Relaxed point defects in ZnGeP2 (P-42c)

Each is one defect in a periodic cell, named by the atoms that it adds and removes. Nearby atoms may have rearranged, and its site needn't be the most stable one. Unless it was free, the lattice is the bulk crystal's, which may come from another functional.

One Zn vacancy (Ge16P32Zn15, net moment 1.5 μB), relaxed in r2SCAN:
63
Lattice="-10.8795 0 0 5.4398 5.4398 10.7458 0 21.7591 21.4915" pbc="T T T"
P -4.117 1.362 1.351
P -9.411 1.329 1.463
Ge -5.474 2.713 2.705
P -4.101 4.08 4.037
Ge -8.139 2.714 5.342
Ge -2.714 2.716 5.36
Zn -5.44 5.434 5.388
Zn 0 5.446 5.388
P -6.808 4.097 6.73
P -1.364 4.097 6.716
P -9.511 6.782 6.73
P -4.076 6.783 6.716
Ge -2.72 5.44 8.071
Ge 2.72 5.44 8.096
Zn -0.008 8.156 8.062
P -6.774 6.781 9.446
P -1.367 6.783 9.425
Ge -2.741 8.154 10.777
Ge 2.714 8.156 10.759
P -6.779 9.52 12.081
P -1.334 9.533 12.077
P -4.105 12.227 12.077
Ge -5.406 8.152 13.413
Zn -2.72 10.88 13.432
Zn 2.72 10.88 13.432
Ge -5.406 13.607 13.451
P -4.105 9.533 14.788
P -6.779 12.239 14.783
P -1.334 12.227 14.788
Ge -8.166 13.603 16.106
Ge -2.741 13.605 16.088
P -6.774 14.978 17.418
P -1.367 14.976 17.439
Zn -0.008 13.603 18.802
Ge -8.16 16.319 18.768
Ge -2.72 16.319 18.793
Zn -10.871 19.043 18.808
Zn -5.432 19.036 18.802
P -4.076 14.976 20.148
P 1.368 14.977 20.134
P -6.808 17.662 20.134
P -1.364 17.662 20.148
P -9.513 20.416 20.171
P -4.106 20.418 20.192
Zn -5.44 16.325 21.477
Zn 0 16.314 21.477
Ge -2.714 19.043 21.504
Ge 2.741 19.045 21.522
Zn -5.514 21.738 21.566
Zn -10.805 21.78 21.566
P -4.101 17.679 22.827
P -1.322 20.397 22.843
P -6.908 20.43 22.954
Ge 5.406 19.047 24.159
Zn -2.72 21.759 24.178
P 1.468 20.43 25.402
P -6.908 23.088 25.402
P -4.117 20.397 25.513
P -1.322 23.121 25.513
Zn 0.075 21.738 26.79
Zn -5.514 21.78 26.79
P -4.106 23.1 28.164
P 1.367 23.102 28.185
